Relaxed surfaces of W3Ta2Si8Ge2 (I4/mmm)

Miller indices refer to the conventional cell with roughly a = 3.2 Å, c = 40.1 Å. A slab's termination, or an adsorbate's site, needn't be the most stable one. Unless it was free, the lattice is the bulk crystal's, which may come from another functional.

A (001) slab (4 Ge, 16 Si, 4 Ta and 6 W atoms), relaxed in r2SCAN+rVV10 with the first 16 atoms held:
30
Lattice="4.5869 0 0 0 4.5869 0 0 0 34.935" pbc="T T F"
Si 0 0 12.742
Si 2.293 2.293 12.742
W 2.293 0 14.022
W 0 2.293 14.022
Si 0 0 15.319
Si 2.293 2.293 15.319
Ge 2.293 0 16.722
Ge 0 2.293 16.722
Ta 0 0 18.123
Ta 2.293 2.293 18.123
Si 2.293 0 19.489
Si 0 2.293 19.489
Si 0 0 20.804
Si 2.293 2.293 20.804
W 2.293 0 22.104
W 0 2.293 22.104
Ge 0.639 0.639 7.487
Si 4.515 2.423 8.901
Si 2.423 4.516 8.901
W 2.275 2.276 10.117
W 0.005 0.005 10.21
Si 4.56 2.305 11.437
Si 2.305 4.56 11.437
Si 2.292 2.292 23.418
Si 4.586 4.585 23.418
Si 4.585 2.291 24.674
Si 2.291 4.584 24.781
Ta 2.291 2.29 26.043
Ta 4.584 4.584 26.043
Ge 4.584 2.29 27.347

A (001) slab (2 Ge, 8 Si, 2 Ta and 3 W atoms), relaxed in r2SCAN+rVV10 with the first 7 atoms held:
15
Lattice="3.2434 0 0 0 3.2434 0 0 0 33.5312" pbc="T T F"
W 0 0 12.618
Si 1.622 1.622 13.915
Ge 0 0 15.319
Ta 1.622 1.622 16.719
Si 0 0 18.085
Si 1.622 1.622 19.4
W 0 0 20.7
Si 0 0 7.549
W 1.622 1.622 8.773
Si 0 0 10.046
Si 1.622 1.622 11.325
Si 1.622 1.622 22.004
Si 0 0 23.326
Ta 1.622 1.622 24.656
Ge 0 0 26.04

A (105) slab (8 Ge, 32 Si, 8 Ta and 12 W atoms), relaxed in r2SCAN+rVV10:
60
Lattice="3.2434 0 0 -1.6217 21.6136 0 0 0 26.004" pbc="T T F"
Ge 0 3.846 7.46
Si 0 12.123 7.533
Si 1.622 16.748 7.648
Si 0 20.863 7.62
Si 1.622 7.982 7.672
Ta 1.622 1.846 8.452
Ta 0 14.838 8.472
W 0 6.233 8.629
W 1.622 10.402 8.589
W 1.622 19.126 8.609
Si 0 0.007 9.401
Si 1.622 4.444 9.439
Ge 1.622 12.956 9.378
Si 0 8.658 9.496
Si 0 17.347 9.471
Ge 0 2.57 10.474
Si 1.622 6.851 10.506
Si 0 11.062 10.458
Si 1.622 15.553 10.484
Si 0 19.779 10.485
Ta 1.622 0.646 11.474
W 0 5.043 11.521
W 1.622 9.261 11.528
Ta 0 13.666 11.479
W 1.622 17.96 11.518
Si 1.622 3.239 12.515
Si 0 7.46 12.507
Ge 1.622 11.754 12.485
Si 0 16.141 12.513
Si 1.622 20.388 12.489
Ge 0 1.342 13.519
Si 1.622 5.636 13.497
Si 0 9.857 13.489
Si 1.622 14.321 13.515
Si 0 18.568 13.491
W 0 3.835 14.476
W 1.622 8.053 14.483
Ta 0 12.45 14.53
W 1.622 16.75 14.486
Ta 0 21.044 14.525
Si 1.622 2.034 15.546
Si 0 6.245 15.498
Ge 1.622 10.526 15.53
Si 0 14.931 15.519
Si 1.622 19.157 15.52
Si 1.622 4.438 16.508
Si 0 17.363 16.533
Ge 0 0.14 16.626
Si 0 8.652 16.565
Si 1.622 13.089 16.603
W 0 2.694 17.415
W 1.622 6.863 17.375
W 1.622 15.584 17.395
Ta 0 19.872 17.532
Ta 0 11.25 17.552
Si 0 5.114 18.332
Si 0 13.847 18.384
Si 1.622 17.962 18.356
Si 1.622 0.973 18.471
Ge 1.622 9.25 18.544

A (110) slab (10 Ge, 40 Si, 10 Ta and 15 W atoms), relaxed in r2SCAN+rVV10:
75
Lattice="4.5869 0 0 -2.2935 20.035 0 0 0 24.0738" pbc="T T F"
Ge 0.005 5.371 7.175
Ge 2.289 14.664 7.175
Si 0.003 2.56 7.41
Ta 2.296 3.938 7.436
Si 2.291 6.92 7.412
Si 0.002 13.115 7.412
Ta -0.003 16.097 7.436
Si 2.29 17.474 7.41
Si 2.293 1.237 7.52
Si 2.291 9.363 7.489
Si 0.002 10.672 7.489
Si 0.001 18.798 7.52
W -0.002 8.109 7.629
W 2.295 11.926 7.629
W 0 0 7.654
Si 2.294 2.626 9.71
Ta 0.001 3.994 9.668
Ge 2.294 5.388 9.654
Si 0 6.771 9.714
Si 2.294 13.264 9.714
Ge -0.001 14.647 9.654
Ta 2.293 16.041 9.668
Si -0.001 17.409 9.71
W 2.293 0 9.828
Si 0 1.312 9.767
W 2.293 8.08 9.808
Si 0 9.367 9.77
Si 2.294 10.668 9.77
W 0.001 11.955 9.808
Si 2.293 18.723 9.767
W 0 0 12.037
Si 2.294 1.333 12.037
Si 0 2.643 12.037
Ta 2.294 3.991 12.037
Ge 0 5.368 12.037
Si 2.293 6.751 12.037
W 0 8.058 12.037
Si 2.294 9.368 12.037
Si 0 10.667 12.037
W 2.293 11.977 12.037
Si 0 13.284 12.037
Ge 2.293 14.667 12.037
Ta 0 16.044 12.037
Si 2.293 17.392 12.037
Si 0 18.702 12.037
W 2.293 0 14.246
Si 0 1.312 14.307
W 2.293 8.08 14.266
Si 0 9.367 14.304
Si 2.294 10.668 14.304
W 0.001 11.955 14.266
Si 2.293 18.723 14.307
Si 2.294 2.626 14.364
Ta 0.001 3.994 14.406
Ge 2.294 5.388 14.42
Si 0 6.771 14.36
Si 2.294 13.264 14.36
Ge -0.001 14.647 14.42
Ta 2.293 16.041 14.406
Si -0.001 17.409 14.364
W 0 0 16.419
W -0.002 8.109 16.445
W 2.295 11.926 16.445
Si 2.293 1.237 16.554
Ta 2.296 3.938 16.638
Si 2.291 9.363 16.584
Si 0.002 10.672 16.584
Ta -0.003 16.097 16.638
Si 0.001 18.798 16.554
Si 0.003 2.56 16.664
Si 2.291 6.92 16.661
Si 0.002 13.115 16.661
Si 2.29 17.474 16.664
Ge 0.005 5.371 16.899
Ge 2.289 14.664 16.899

A (107) slab (8 Ge, 32 Si, 8 Ta and 12 W atoms), relaxed in r2SCAN+rVV10 with the first 24 atoms held:
60
Lattice="3.2434 0 0 -1.6217 23.0276 0 0 0 27.0946" pbc="T T F"
Ge 1.622 16.517 11.392
W 1.622 10.236 11.561
Ge 1.622 3.955 11.73
Si 0 20.78 11.943
Ta 0 14.499 12.113
Si 0 8.306 12.331
Si 0 1.934 12.449
W 1.622 18.867 12.723
Si 1.622 12.511 12.85
Si 1.622 6.362 13.094
W 1.622 0.007 13.221
Si 0 16.939 13.495
Si 0 10.567 13.613
Ta 0 4.374 13.832
Si 1.622 21.121 14.001
Ge 1.622 14.918 14.214
W 1.622 8.637 14.383
Ge 1.622 2.356 14.552
Si 0 19.181 14.765
Ta 0 12.9 14.935
Si 0 6.707 15.153
Si 0 0.336 15.271
W 1.622 17.268 15.545
Si 1.622 10.912 15.672
Si 1.622 9.591 7.553
Si 0 13.648 8.09
Ta 0 7.634 8.21
Ge 1.622 18.208 8.538
Ge 1.622 5.586 8.764
W 1.622 11.797 8.841
Ta 0 16.098 9.278
Si 0 22.278 9.258
Si 0 9.913 9.458
Si 0 3.408 9.72
Si 1.622 14.146 9.962
W 1.622 20.418 9.99
Si 1.622 7.971 10.254
W 1.622 1.554 10.49
Si 0 18.533 10.577
Si 0 12.182 10.789
Ta 0 5.948 10.925
Si 1.622 22.709 11.153
Si 1.622 4.751 15.972
W 0 21.474 16.049
Si 0 15.333 16.332
Si 0 8.986 16.487
Ta 0 2.817 16.671
Si 1.622 19.513 16.809
W 1.622 7.102 17.101
Ge 1.622 13.321 17.132
Ge 1.622 0.773 17.374
Si 0 17.602 17.613
Ta 0 11.33 17.783
Si 0 5.25 17.853
Si 1.622 21.736 18.105
W 1.622 15.737 18.276
Si 1.622 9.317 18.382
W 0 19.844 18.727
Si 0 13.888 19.073
Si 1.622 18.024 19.508
